Relaxed structures from a DFT study of interstitial C next to interstitial N in Si (Fd-3m)

They can include metastable forms and reference structures, such as a clean host or a free molecule. Learned potentials proposed many of the starting structures, and made any amorphous part.

A periodic cell (CNSi256, net moment 1 μB), relaxed in HSE06:
258
Lattice="-10.8781 10.8781 10.8781 10.8781 -10.8781 10.8781 10.8781 10.8781 -10.8781" pbc="T T T"
Si 12.227 9.517 -6.824
Si 9.491 12.247 -6.828
Si 13.584 8.146 -5.476
Si 8.13 8.156 -5.467
Si 10.841 10.877 -5.492
Si 5.432 5.478 -5.387
Si 5.441 16.306 -5.406
Si 9.528 4.089 -4.059
Si 6.799 6.827 -4.052
Si 12.227 6.788 -4.112
Si 9.478 9.524 -4.132
Si 6.798 12.241 -4.08
Si 4.074 14.948 -4.058
Si 4.08 4.12 -4.021
Si 13.581 5.374 -2.799
Si 10.813 8.143 -2.799
Si 5.439 2.73 -2.691
Si 10.884 2.718 -2.708
Si 16.319 2.724 -2.725
Si 8.157 5.445 -2.708
Si 2.71 5.469 -2.686
Si 5.436 8.18 -2.703
Si 8.162 10.881 -2.725
Si 5.439 13.59 -2.71
Si 2.708 16.306 -2.703
Si 14.955 6.713 -1.486
Si 12.151 9.517 -1.487
Si 14.969 1.366 -1.355
Si 12.244 4.08 -1.363
Si 9.519 6.805 -1.363
Si 6.805 9.53 -1.355
Si 4.075 12.232 -1.357
Si 4.075 1.364 -1.345
Si 9.528 1.363 -1.344
Si 20.382 1.366 -1.35
Si 1.348 4.093 -1.347
Si 6.802 4.089 -1.344
Si 4.078 6.821 -1.34
Si 6.804 14.944 -1.35
Si 4.072 17.667 -1.349
Si 1.349 20.39 -1.349
Si 13.564 8.126 -0.257
Si 5.439 0.001 0.006
Si 10.891 0.002 0.008
Si 16.317 0.001 0.001
Si 21.745 0.002 0.002
Si 2.712 2.729 0.005
Si 8.175 2.737 0.007
Si 13.606 2.728 0
Si 5.441 5.452 0.008
Si 10.917 5.479 -0.003
Si 2.71 8.173 0.006
Si 8.166 8.167 0
Si 5.439 10.879 0.001
Si 2.71 13.588 0
Si 5.44 16.307 0.002
Si 2.702 19.02 0.005
Si 12.305 6.866 1.33
Si 14.96 -1.36 1.358
Si 1.349 1.366 1.356
Si 6.807 1.369 1.356
Si 12.248 1.368 1.361
Si 17.664 1.369 1.356
Si 4.077 4.089 1.359
Si 9.546 4.108 1.352
Si 14.96 4.092 1.361
Si 1.349 6.811 1.36
Si 6.806 6.81 1.361
Si 4.078 9.522 1.358
Si 9.531 9.521 1.361
Si 1.351 12.23 1.36
Si 6.807 12.225 1.356
Si 4.076 14.945 1.353
Si 1.331 17.648 1.353
Si 2.714 0.003 2.706
Si 8.168 0.006 2.71
Si 13.607 0.004 2.716
Si 19.017 0.001 2.703
Si -0.014 2.731 2.708
Si 5.444 2.729 2.71
Si 10.894 2.739 2.714
Si 16.312 2.729 2.724
Si 2.714 5.452 2.711
Si 8.177 5.456 2.714
Si 13.618 5.474 2.714
Si -0.014 8.164 2.723
Si 5.442 8.168 2.716
Si 10.912 8.179 2.714
Si 2.713 10.868 2.715
Si 8.167 10.874 2.724
Si -0.004 13.59 2.723
Si 5.44 13.578 2.703
Si 2.714 16.307 2.705
Si -0.01 19.032 2.705
Si -2.631 10.885 2.843
Si 6.807 14.931 4.05
Si 14.955 -4.082 4.085
Si 6.803 -1.36 4.058
Si 12.249 -1.36 4.067
Si 17.656 -1.357 4.063
Si 4.078 1.365 4.058
Si 9.53 1.37 4.063
Si 14.953 1.367 4.085
Si -4.085 4.09 4.083
Si 1.353 4.09 4.062
Si 6.809 4.092 4.063
Si 12.251 4.104 4.073
Si -1.365 6.803 4.09
Si 4.078 6.811 4.067
Si 9.542 6.812 4.073
Si 1.356 9.517 4.085
Si 6.806 9.515 4.085
Si 4.082 12.218 4.063
Si 1.359 14.952 4.067
Si -1.366 17.676 4.067
Si 4.077 17.667 4.054
Si -3.984 9.525 4.212
Si -1.297 12.256 4.161
Si -4.061 15.021 4.161
Si 10.877 -5.438 5.439
Si 8.167 -2.725 5.406
Si 13.595 -2.718 5.44
Si 5.436 -0.003 5.409
Si 10.892 0.004 5.414
Si 16.313 0.004 5.439
Si -2.723 2.725 5.436
Si 2.713 2.729 5.406
Si 8.164 2.726 5.418
Si 13.592 2.729 5.443
Si 0 5.438 5.439
Si 10.881 5.443 5.443
Si 5.443 5.454 5.414
Si 2.72 8.157 5.44
Si 8.168 8.153 5.443
Si 5.442 10.875 5.439
Si 2.717 13.569 5.411
Si -0.009 16.308 5.421
Si 5.438 16.281 5.386
Si -2.663 8.142 5.529
Si -5.425 10.893 5.492
Si 0.038 10.872 5.491
Si 10.867 10.88 5.472
Si -2.709 13.609 5.476
Si 6.81 -4.126 6.719
Si 4.067 -1.372 6.747
Si 1.312 1.372 6.719
Si 4.085 14.918 6.746
Si 9.517 -6.797 6.801
Si 12.234 -4.075 6.802
Si 9.537 -1.364 6.757
Si 14.954 -1.355 6.8
Si 6.799 1.361 6.758
Si 12.225 1.364 6.8
Si -1.359 4.079 6.801
Si 4.075 4.098 6.757
Si 9.514 4.076 6.796
Si -4.074 6.788 6.833
Si 1.363 6.795 6.802
Si 6.802 6.787 6.8
Si 12.232 6.794 6.819
Si -6.794 9.524 6.83
Si 4.083 9.515 6.8
Si 9.509 9.514 6.819
Si 1.387 12.239 6.826
Si 6.802 12.238 6.798
Si -4.066 12.252 6.839
Si -1.319 9.519 6.858
Si 5.433 -2.794 8.041
Si 2.644 -0.005 8.04
Si 8.153 -5.431 8.15
Si 8.177 -0.003 8.092
Si 0.007 2.714 8.15
Si 5.436 2.738 8.092
Si 10.865 -8.151 8.177
Si 10.869 -2.713 8.153
Si 13.59 0.004 8.155
Si 10.85 2.707 8.169
Si -2.713 5.427 8.177
Si 2.726 5.431 8.153
Si 8.145 5.412 8.169
Si 0.029 8.15 8.193
Si 10.866 8.147 8.175
Si -5.439 8.153 8.181
Si 5.442 8.152 8.155
Si -8.165 10.879 8.181
Si -2.709 10.879 8.187
Si 2.74 10.876 8.175
Si 8.15 10.878 8.168
Si 6.834 -1.447 9.341
Si 3.991 1.395 9.34
Si 6.791 -6.782 9.517
Si 9.499 -4.06 9.52
Si 12.229 -1.354 9.515
Si 9.478 1.337 9.527
Si -1.343 1.353 9.517
Si 6.776 4.04 9.527
Si 1.379 4.061 9.52
Si 12.217 4.063 9.525
Si -1.347 6.788 9.531
Si 4.084 6.791 9.515
Si 9.501 6.778 9.525
Si -4.076 9.515 9.533
Si 1.381 9.518 9.538
Si 6.792 9.515 9.521
Si 5.114 -0.324 10.414
Si 8.145 -8.146 10.879
Si 5.42 -5.418 10.87
Si 10.861 -5.422 10.879
Si 8.129 -2.69 10.874
Si 0.02 -0.018 10.869
Si 10.865 -0.003 10.878
Si 8.046 2.608 10.917
Si -2.708 2.706 10.879
Si 2.749 2.691 10.873
Si 0.016 5.423 10.879
Si 5.436 5.427 10.878
Si 10.832 5.394 10.889
Si -2.71 8.152 10.883
Si 2.733 8.15 10.884
Si 8.148 8.15 10.878
C 3.909 -1.531 11.101
N 5.602 0.164 12.009
Si 9.502 -6.781 12.237
Si 6.773 -4.043 12.241
Si 9.502 -1.343 12.25
Si 1.395 1.334 12.241
Si 9.451 4.013 12.241
Si -1.343 4.063 12.237
Si 4.096 4.064 12.25
Si -4.074 6.789 12.234
Si 1.371 6.788 12.238
Si 6.791 6.79 12.238
Si -6.807 9.511 12.233
Si -1.35 9.517 12.237
Si 9.505 9.516 12.231
Si 6.767 1.328 12.507
Si 4.463 -0.976 12.73
Si 8.14 -5.418 13.594
Si 0.021 2.702 13.595
Si -2.708 5.426 13.586
Si 2.724 5.426 13.601
Si 8.151 5.435 13.601
Si -5.437 8.154 13.584
Si 0.012 8.154 13.589
Si 5.429 8.153 13.593
Si 5.445 2.809 13.722
Si 5.546 -2.737 13.778
Si 2.702 0.107 13.777
Si -1.349 6.792 14.94
Si 4.082 -4.082 15.013
Si 1.357 -1.357 15.012
Si -1.349 1.354 14.961
Si 1.363 4.075 14.968
Si 4.086 1.455 15.09
Si -2.714 2.717 16.314
Si 2.721 -2.717 16.358
Si 2.702 2.777 16.407
Si 1.348 1.365 17.711

A periodic cell (CNSi256, charge -1), relaxed in HSE06:
258
Lattice="-10.8781 10.8781 10.8781 10.8781 -10.8781 10.8781 10.8781 10.8781 -10.8781" pbc="T T T"
Si 10.872 10.875 -10.867
Si 12.233 9.514 -6.815
Si 9.507 12.244 -6.81
Si 13.598 8.146 -5.469
Si 8.145 8.15 -5.459
Si 10.872 10.877 -5.462
Si 6.795 6.795 -4.084
Si 12.236 6.754 -4.143
Si 4.082 9.516 -4.08
Si 9.506 9.511 -4.114
Si 6.787 12.24 -4.103
Si 4.083 14.969 -4.079
Si 4.081 4.117 -4.01
Si 13.59 5.402 -2.772
Si 10.864 8.098 -2.815
Si 8.146 10.878 -2.756
Si 5.445 2.727 -2.689
Si 10.876 2.719 -2.721
Si 16.281 2.722 -2.684
Si 8.158 5.44 -2.719
Si 2.72 5.473 -2.668
Si 5.446 8.162 -2.716
Si 2.723 10.881 -2.72
Si 5.45 13.603 -2.723
Si 2.723 16.297 -2.688
Si 12.241 9.424 -1.504
Si 12.234 4.084 -1.366
Si 14.971 6.74 -1.439
Si 9.522 6.807 -1.371
Si 6.813 9.524 -1.364
Si 4.088 12.24 -1.365
Si 9.516 12.23 -1.421
Si 4.083 1.359 -1.342
Si 9.534 1.359 -1.343
Si 14.931 1.358 -1.339
Si 20.386 1.362 -1.337
Si 1.357 4.089 -1.337
Si 6.808 4.087 -1.344
Si 17.667 4.083 -1.345
Si 4.089 6.824 -1.331
Si 1.361 9.544 -1.339
Si 1.36 14.941 -1.343
Si 4.093 17.661 -1.34
Si 1.36 20.392 -1.342
Si 10.878 10.783 -0.194
Si 13.6 8.077 -0.126
Si 5.449 -0.006 0.008
Si 10.891 -0.006 0.006
Si 16.296 -0.003 0.016
Si 2.722 2.725 0.011
Si 8.171 2.726 0.008
Si 13.583 2.727 0.008
Si 19.026 2.724 0.013
Si -0.005 5.449 0.013
Si 16.306 5.447 -0.002
Si 5.454 5.456 0.013
Si 10.884 5.456 -0.004
Si 2.722 8.179 0.016
Si 8.192 8.188 0.009
Si -0.008 10.892 0.008
Si 5.452 10.884 -0.005
Si 2.725 13.585 0.007
Si -0.007 16.304 0.008
Si 2.725 19.027 0.008
Si 12.252 6.822 1.348
Si 1.351 1.368 1.364
Si 6.809 1.361 1.36
Si 12.241 1.36 1.364
Si 17.663 1.362 1.365
Si 4.086 4.09 1.362
Si 9.53 4.093 1.359
Si 14.946 4.092 1.361
Si 1.357 6.812 1.365
Si 6.822 6.821 1.358
Si 4.091 9.532 1.363
Si 9.573 9.563 1.352
Si 1.359 12.234 1.364
Si 6.818 12.235 1.358
Si 4.091 14.943 1.36
Si 1.358 17.666 1.36
Si 2.72 -0.001 2.712
Si 8.173 -0.003 2.71
Si 13.597 -0.003 2.719
Si 19.025 -0.003 2.717
Si -0.018 2.737 2.713
Si 5.449 2.727 2.713
Si 10.892 2.73 2.713
Si 16.305 2.729 2.719
Si 2.722 5.451 2.717
Si 8.178 5.46 2.719
Si 13.593 5.458 2.72
Si -0.01 8.17 2.719
Si 5.456 8.175 2.719
Si 10.915 8.202 2.728
Si 2.722 10.878 2.719
Si 8.192 10.904 2.729
Si -0.011 13.583 2.713
Si 5.453 13.588 2.72
Si 2.722 16.302 2.71
Si -0.008 19.026 2.713
Si 9.527 -4.084 4.089
Si 6.809 -1.364 4.063
Si 12.249 -1.37 4.075
Si 17.661 -1.368 4.067
Si 4.084 1.364 4.064
Si 9.542 1.36 4.058
Si 14.949 1.363 4.076
Si 1.354 4.09 4.068
Si 6.814 4.093 4.065
Si 12.242 4.091 4.083
Si -1.381 6.816 4.072
Si 4.087 6.815 4.067
Si 9.543 6.826 4.072
Si 1.356 9.526 4.076
Si 6.824 9.531 4.076
Si -1.372 12.233 4.083
Si 4.089 12.226 4.075
Si 1.359 14.933 4.058
Si 6.803 14.948 4.089
Si -1.373 17.662 4.065
Si 4.083 17.666 4.063
Si 9.428 12.265 4.201
Si 12.177 9.485 4.251
Si 8.165 -2.719 5.427
Si 13.599 -2.729 5.446
Si 5.451 -0.001 5.409
Si 10.899 0.001 5.422
Si 16.307 -0.001 5.427
Si -2.733 2.731 5.421
Si 2.72 2.726 5.416
Si 8.191 2.729 5.401
Si 13.6 2.728 5.442
Si -0.012 5.452 5.421
Si 5.447 5.452 5.419
Si 10.885 5.452 5.445
Si -2.749 8.173 5.428
Si 2.72 8.168 5.427
Si 8.17 8.168 5.447
Si -0.009 10.875 5.442
Si 5.448 10.876 5.446
Si -2.733 13.591 5.445
Si 2.718 13.576 5.422
Si -5.449 16.305 5.447
Si -0.01 16.284 5.401
Si 5.438 16.31 5.427
Si 10.867 -5.367 5.533
Si 13.589 8.135 5.518
Si -5.416 10.886 5.518
Si 10.805 10.887 5.534
Si 8.086 13.609 5.533
Si 6.843 1.361 6.735
Si 9.505 -6.786 6.835
Si 6.808 -4.088 6.78
Si 4.092 -1.373 6.754
Si 9.545 -1.36 6.773
Si 1.364 1.355 6.767
Si 12.242 1.363 6.797
Si -1.365 4.084 6.776
Si 4.086 4.091 6.764
Si 9.522 4.085 6.794
Si -4.083 6.802 6.802
Si 1.357 6.81 6.775
Si 6.802 6.802 6.794
Si 12.236 6.774 6.85
Si -6.796 9.515 6.842
Si -1.372 9.514 6.799
Si 4.081 9.515 6.798
Si -4.055 12.239 6.85
Si 1.356 12.233 6.797
Si 4.079 14.93 6.773
Si -1.366 14.953 6.794
Si 12.241 -4.033 6.863
Si 9.48 9.517 6.868
Si 6.751 12.234 6.863
Si 5.449 -2.729 8.121
Si 2.736 -0.017 8.1
Si 8.195 0.007 8.106
Si 0.001 2.718 8.116
Si 5.499 2.733 8.063
Si 2.719 5.451 8.122
Si 10.867 -8.148 8.19
Si 8.149 -5.43 8.179
Si 10.875 -2.684 8.194
Si 10.878 2.721 8.157
Si -2.716 5.435 8.154
Si 8.157 5.439 8.159
Si -0.006 8.147 8.155
Si -5.433 8.152 8.182
Si 5.435 8.151 8.162
Si 10.87 8.152 8.189
Si -8.164 10.883 8.182
Si -2.7 10.874 8.19
Si 2.716 10.874 8.158
Si 8.124 10.877 8.21
Si 6.857 -1.374 9.439
Si 4.173 1.356 9.375
Si 9.514 -4.07 9.533
Si 9.513 1.363 9.512
Si -4.05 4.062 9.526
Si 1.368 4.081 9.457
Si 6.79 4.075 9.507
Si -1.343 6.769 9.526
Si 4.073 6.784 9.515
Si 9.511 6.789 9.534
Si -4.064 9.505 9.538
Si 1.357 9.509 9.513
Si 6.773 9.508 9.547
Si 2.814 2.719 10.684
Si 5.52 -0.003 10.752
Si 8.15 -2.709 10.876
Si -2.675 2.699 10.884
Si 8.141 2.714 10.875
Si -5.416 5.42 10.886
Si 0.02 5.394 10.884
Si 5.409 5.405 10.887
Si -2.701 8.135 10.886
Si 2.713 8.145 10.873
Si 8.141 8.143 10.891
Si 1.717 1.002 11.785
Si 4.033 -1.314 11.973
Si 9.487 -6.768 12.244
Si 6.725 -4.006 12.24
Si 9.506 -1.349 12.239
Si 6.775 1.345 12.226
Si 4.034 4.024 12.23
Si 9.505 4.067 12.237
Si 1.362 6.779 12.236
Si 6.776 6.775 12.236
Si -6.789 9.508 12.241
Si -1.346 9.506 12.238
Si 4.065 9.506 12.241
Si 9.507 9.511 12.24
Si -1.279 3.998 12.282
Si -4.044 6.763 12.252
N 2.875 -0.156 12.461
C 1.191 1.527 13.397
Si 8.109 -5.39 13.586
Si 5.317 -2.598 13.561
Si 8.139 0.004 13.598
Si 5.395 2.682 13.606
Si -2.671 5.39 13.604
Si 2.693 5.405 13.607
Si 8.137 5.419 13.598
Si -5.419 8.138 13.589
Si 0.009 8.144 13.598
Si 5.422 8.141 13.597
Si -0.013 2.732 13.856
Si 2.372 0.347 14.05
Si 6.781 -6.778 14.95
Si 4.053 -4.036 14.954
Si 6.755 -1.334 14.954
Si 6.771 4.054 14.951
Si 4.066 6.773 14.954
Si 4.112 1.421 15.129
Si 1.332 4.169 15.079
Si 5.424 -5.41 16.306
Si 2.711 2.792 16.412
Si 1.347 1.372 17.716

A periodic cell (CNSi256, net moment 1 μB), relaxed in DD-r2SCAN (8.5% exact exchange):
258
Lattice="-10.8755 10.8755 10.8755 10.8755 -10.8755 10.8755 10.8755 10.8755 -10.8755" pbc="T T T"
Si 12.224 9.515 -6.823
Si 9.489 12.244 -6.827
Si 13.581 8.144 -5.475
Si 8.128 8.154 -5.466
Si 10.839 10.875 -5.49
Si 5.431 5.476 -5.386
Si 5.439 16.303 -5.405
Si 9.525 4.088 -4.058
Si 6.797 6.825 -4.052
Si 12.224 6.787 -4.112
Si 9.476 9.522 -4.131
Si 6.796 12.238 -4.079
Si 4.073 14.944 -4.058
Si 4.078 4.119 -4.021
Si 13.578 5.373 -2.798
Si 10.811 8.141 -2.798
Si 5.438 2.73 -2.691
Si 10.881 2.718 -2.707
Si 16.315 2.723 -2.725
Si 8.155 5.444 -2.707
Si 2.71 5.467 -2.686
Si 5.435 8.177 -2.703
Si 8.16 10.878 -2.725
Si 5.437 13.587 -2.709
Si 2.707 16.302 -2.702
Si 14.951 6.711 -1.487
Si 12.149 9.514 -1.487
Si 14.965 1.366 -1.355
Si 12.241 4.079 -1.362
Si 9.517 6.804 -1.362
Si 6.803 9.528 -1.355
Si 4.074 12.229 -1.357
Si 4.074 1.364 -1.345
Si 9.525 1.363 -1.344
Si 20.377 1.365 -1.35
Si 1.348 4.092 -1.347
Si 6.8 4.088 -1.344
Si 4.077 6.819 -1.341
Si 6.802 14.94 -1.35
Si 4.071 17.662 -1.349
Si 1.349 20.385 -1.349
Si 13.562 8.125 -0.257
Si 5.438 0.001 0.006
Si 10.888 0.002 0.008
Si 16.313 0.001 0.001
Si 21.74 0.002 0.002
Si 2.712 2.729 0.005
Si 8.173 2.736 0.007
Si 13.602 2.727 0
Si 5.439 5.451 0.008
Si 10.915 5.477 -0.003
Si 2.71 8.17 0.006
Si 8.164 8.165 0
Si 5.438 10.876 0.001
Si 2.71 13.584 -0.001
Si 5.439 16.303 0.002
Si 2.701 19.015 0.005
Si 12.302 6.865 1.329
Si 1.349 1.366 1.355
Si 6.805 1.368 1.355
Si 12.246 1.368 1.361
Si 17.66 1.369 1.356
Si 4.076 4.088 1.358
Si 9.544 4.107 1.351
Si 14.956 4.091 1.36
Si 1.348 6.81 1.359
Si 6.805 6.808 1.361
Si 4.077 9.519 1.358
Si 9.529 9.519 1.36
Si 1.35 12.227 1.36
Si 6.806 12.222 1.356
Si 4.075 14.941 1.353
Si 1.33 17.644 1.352
Si 2.713 0.003 2.705
Si 8.166 0.006 2.709
Si 13.603 0.004 2.715
Si 19.012 0.001 2.702
Si -0.014 2.73 2.707
Si 5.443 2.729 2.709
Si 10.891 2.738 2.713
Si 16.308 2.728 2.723
Si 2.713 5.451 2.71
Si 8.175 5.454 2.713
Si 13.615 5.473 2.713
Si -0.014 8.162 2.722
Si 5.441 8.166 2.715
Si 10.91 8.177 2.713
Si 2.712 10.865 2.714
Si 8.165 10.871 2.723
Si -0.005 13.587 2.722
Si 5.438 13.575 2.702
Si 2.713 16.303 2.705
Si -0.011 19.027 2.705
Si -2.63 10.883 2.843
Si 6.806 14.928 4.049
Si 14.951 -4.081 4.084
Si 6.802 -1.36 4.057
Si 12.246 -1.36 4.066
Si 17.652 -1.357 4.062
Si 4.077 1.365 4.057
Si 9.528 1.37 4.062
Si 14.95 1.367 4.083
Si 1.352 4.09 4.06
Si 6.807 4.091 4.062
Si 12.248 4.103 4.072
Si -1.365 6.801 4.088
Si 4.078 6.809 4.066
Si 9.54 6.811 4.072
Si 1.356 9.514 4.084
Si 6.804 9.513 4.083
Si 4.08 12.215 4.062
Si 1.358 14.948 4.066
Si -1.366 17.672 4.066
Si 4.076 17.662 4.052
Si -3.985 9.523 4.21
Si -1.297 12.253 4.159
Si -4.061 15.017 4.159
Si 10.874 -5.437 5.437
Si 8.166 -2.725 5.404
Si 13.592 -2.718 5.438
Si 5.434 -0.003 5.407
Si 10.889 0.004 5.413
Si 16.309 0.004 5.438
Si -2.722 2.724 5.435
Si 2.712 2.729 5.404
Si 8.162 2.725 5.416
Si 13.588 2.729 5.441
Si 0 5.437 5.437
Si 10.878 5.441 5.442
Si 5.441 5.452 5.413
Si 2.72 8.155 5.438
Si 8.166 8.151 5.441
Si 5.441 10.872 5.438
Si 2.716 13.566 5.41
Si -0.01 16.304 5.419
Si 5.437 16.277 5.385
Si -2.663 8.14 5.526
Si -5.423 10.891 5.491
Si 0.038 10.869 5.489
Si 10.864 10.877 5.471
Si -2.708 13.606 5.474
Si 6.809 -4.125 6.718
Si 4.065 -1.372 6.744
Si 1.312 1.372 6.718
Si 4.084 14.914 6.745
Si 9.515 -6.795 6.799
Si 12.231 -4.074 6.8
Si 9.534 -1.363 6.755
Si 14.95 -1.355 6.798
Si 6.797 1.36 6.756
Si 12.222 1.363 6.798
Si -1.358 4.078 6.799
Si 4.074 4.097 6.755
Si 9.512 4.075 6.794
Si -4.073 6.786 6.831
Si 1.363 6.794 6.8
Si 6.801 6.785 6.798
Si 12.229 6.792 6.817
Si -6.793 9.521 6.828
Si 4.082 9.513 6.798
Si 9.506 9.512 6.818
Si -4.065 12.249 6.838
Si 1.387 12.236 6.824
Si 6.8 12.235 6.797
Si -1.32 9.517 6.855
Si 5.432 -2.793 8.038
Si 2.644 -0.005 8.038
Si 8.151 -5.43 8.148
Si 8.174 -0.003 8.09
Si 0.007 2.714 8.148
Si 5.434 2.737 8.09
Si 10.863 -8.149 8.175
Si 10.866 -2.712 8.151
Si 13.587 0.004 8.153
Si 10.847 2.706 8.167
Si -2.712 5.425 8.175
Si 2.725 5.429 8.151
Si 8.143 5.41 8.167
Si 0.029 8.148 8.19
Si 5.441 8.15 8.153
Si 10.863 8.145 8.173
Si -5.438 8.151 8.178
Si -8.163 10.876 8.178
Si -2.708 10.876 8.184
Si 2.739 10.873 8.173
Si 8.148 10.876 8.166
Si 6.831 -1.445 9.339
Si 3.992 1.394 9.339
Si 6.79 -6.78 9.514
Si 9.497 -4.058 9.518
Si 12.226 -1.354 9.512
Si 9.476 1.337 9.524
Si -1.343 1.352 9.514
Si 6.774 4.039 9.524
Si 1.379 4.059 9.518
Si 12.214 4.062 9.523
Si -1.347 6.786 9.528
Si 4.083 6.789 9.512
Si 9.499 6.777 9.523
Si -4.075 9.512 9.53
Si 1.381 9.515 9.535
Si 6.791 9.513 9.518
Si 5.114 -0.323 10.415
Si 8.143 -8.144 10.877
Si 5.418 -5.417 10.866
Si 10.858 -5.421 10.876
Si 8.126 -2.688 10.871
Si 0.021 -0.019 10.867
Si 10.862 -0.003 10.875
Si 8.043 2.606 10.914
Si -2.707 2.705 10.876
Si 2.749 2.689 10.871
Si 0.016 5.421 10.876
Si 5.435 5.425 10.875
Si 10.829 5.392 10.886
Si 2.732 8.148 10.881
Si 8.146 8.148 10.875
Si -2.71 8.15 10.88
C 3.908 -1.53 11.097
N 5.601 0.164 12.009
Si 9.499 -6.78 12.234
Si 6.77 -4.042 12.238
Si 9.499 -1.342 12.247
Si 1.395 1.333 12.238
Si 9.448 4.011 12.238
Si -1.343 4.062 12.234
Si 4.095 4.062 12.247
Si -4.073 6.787 12.231
Si 1.371 6.786 12.235
Si 6.789 6.788 12.235
Si -6.806 9.508 12.23
Si -1.35 9.514 12.234
Si 4.081 9.516 12.233
Si 9.503 9.514 12.228
Si 6.765 1.328 12.503
Si 4.46 -0.977 12.725
Si 8.138 -5.416 13.591
Si 0.021 2.701 13.591
Si -2.708 5.424 13.582
Si 2.724 5.424 13.597
Si 8.148 5.434 13.598
Si -5.436 8.152 13.581
Si 0.012 8.152 13.585
Si 5.427 8.151 13.59
Si 5.445 2.808 13.718
Si 5.542 -2.736 13.773
Si 2.701 0.105 13.773
Si -1.349 6.79 14.936
Si 6.791 -6.786 14.958
Si 4.081 -4.081 15.009
Si 1.356 -1.356 15.008
Si -1.349 1.354 14.958
Si 1.363 4.074 14.964
Si 4.085 1.454 15.085
Si -2.714 2.716 16.31
Si 2.72 -2.717 16.354
Si 2.702 2.775 16.402
Si 1.348 1.365 17.707
